Relaxed structures from a DFT study of Al vacancy in Al3Zr (Pm-3m)

They can include metastable forms and reference structures, such as a clean host or a free molecule. Learned potentials proposed many of the starting structures, and made any amorphous part.

A periodic cell (Al80Zr27), relaxed in r2SCAN:
107
Lattice="12.259 0 0 0 12.259 0 0 0 12.259" pbc="T T T"
Zr 4.082 0.003 0.003
Zr 8.176 0.003 0.003
Al 2.006 2.044 0.029
Al 6.129 2.044 0
Al 10.251 2.044 0.029
Zr 4.082 4.085 0.003
Zr 8.175 4.085 0.003
Al 2.039 6.129 0.002
Al 6.129 6.126 0.006
Al 10.218 6.129 0.002
Zr -0.001 8.174 0.011
Zr 4.086 8.174 0.001
Zr 8.171 8.174 0.001
Al 2.039 10.218 0.002
Al 6.129 10.222 0.006
Al 10.219 10.218 0.002
Al 2.007 0.029 2.044
Al 6.129 0 2.044
Al 10.251 0.029 2.043
Al 4.112 2.044 2.044
Al 8.145 2.044 2.044
Al 2.006 4.059 2.044
Al 6.129 4.088 2.044
Al 10.251 4.06 2.044
Al -0.001 6.102 2.044
Al 4.076 6.124 2.043
Al 8.181 6.124 2.044
Al 2.042 8.174 2.044
Al 6.129 8.173 2.043
Al 10.215 8.173 2.044
Al -0.001 10.245 2.044
Al 4.076 10.223 2.044
Al 8.181 10.223 2.044
Zr 4.082 0.003 4.085
Zr 8.175 0.003 4.085
Al 2.006 2.044 4.059
Al 6.129 2.044 4.088
Al 10.251 2.044 4.058
Zr -0.001 4.104 4.104
Zr 4.082 4.085 4.085
Zr 8.175 4.085 4.085
Al 2.039 6.129 4.085
Al 6.129 6.125 4.081
Al 10.218 6.129 4.085
Zr -0.001 8.173 4.077
Zr 4.086 8.173 4.087
Zr 8.171 8.173 4.087
Al 2.039 10.218 4.085
Al 6.129 10.221 4.081
Al 10.218 10.218 4.085
Zr 12.257 12.243 4.104
Al 2.039 0.002 6.129
Al 6.129 0.006 6.125
Al 10.218 0.002 6.129
Al -0.001 2.044 6.101
Al 4.076 2.044 6.124
Al 8.181 2.044 6.124
Al 2.039 4.086 6.129
Al 6.129 4.082 6.125
Al 10.218 4.086 6.129
Al -0.001 6.128 6.127
Al 4.083 6.129 6.129
Al 8.174 6.129 6.129
Al 2.04 8.174 6.129
Al 6.129 8.174 6.129
Al 10.218 8.174 6.129
Al -0.001 10.219 6.127
Al 4.083 10.218 6.129
Al 8.174 10.218 6.129
Zr -0.001 0.011 8.173
Zr 4.086 0.001 8.173
Zr 8.171 0.001 8.173
Al 2.042 2.044 8.173
Al 6.129 2.044 8.173
Al 10.215 2.044 8.173
Zr -0.001 4.077 8.173
Zr 4.086 4.087 8.173
Zr 8.171 4.087 8.173
Al 2.04 6.13 8.173
Al 6.129 6.13 8.173
Al 10.218 6.13 8.173
Zr -0.001 8.173 8.173
Zr 4.092 8.173 8.173
Zr 8.166 8.174 8.173
Al 2.04 10.217 8.173
Al 6.129 10.217 8.173
Al 10.218 10.217 8.173
Al 2.039 0.002 10.217
Al 6.129 0.006 10.221
Al 10.219 0.003 10.218
Al -0.001 2.044 10.245
Al 4.076 2.044 10.222
Al 8.181 2.044 10.223
Al 2.039 4.085 10.217
Al 6.129 4.082 10.221
Al 10.219 4.086 10.218
Al -0.001 6.128 10.219
Al 4.083 6.129 10.217
Al 8.174 6.129 10.217
Al 2.04 8.174 10.217
Al 6.129 8.174 10.217
Al 10.218 8.174 10.217
Al -0.001 10.219 10.219
Al 4.083 10.218 10.217
Al 8.174 10.218 10.217
Zr -0.001 4.104 12.242
Zr -0.001 12.242 12.242
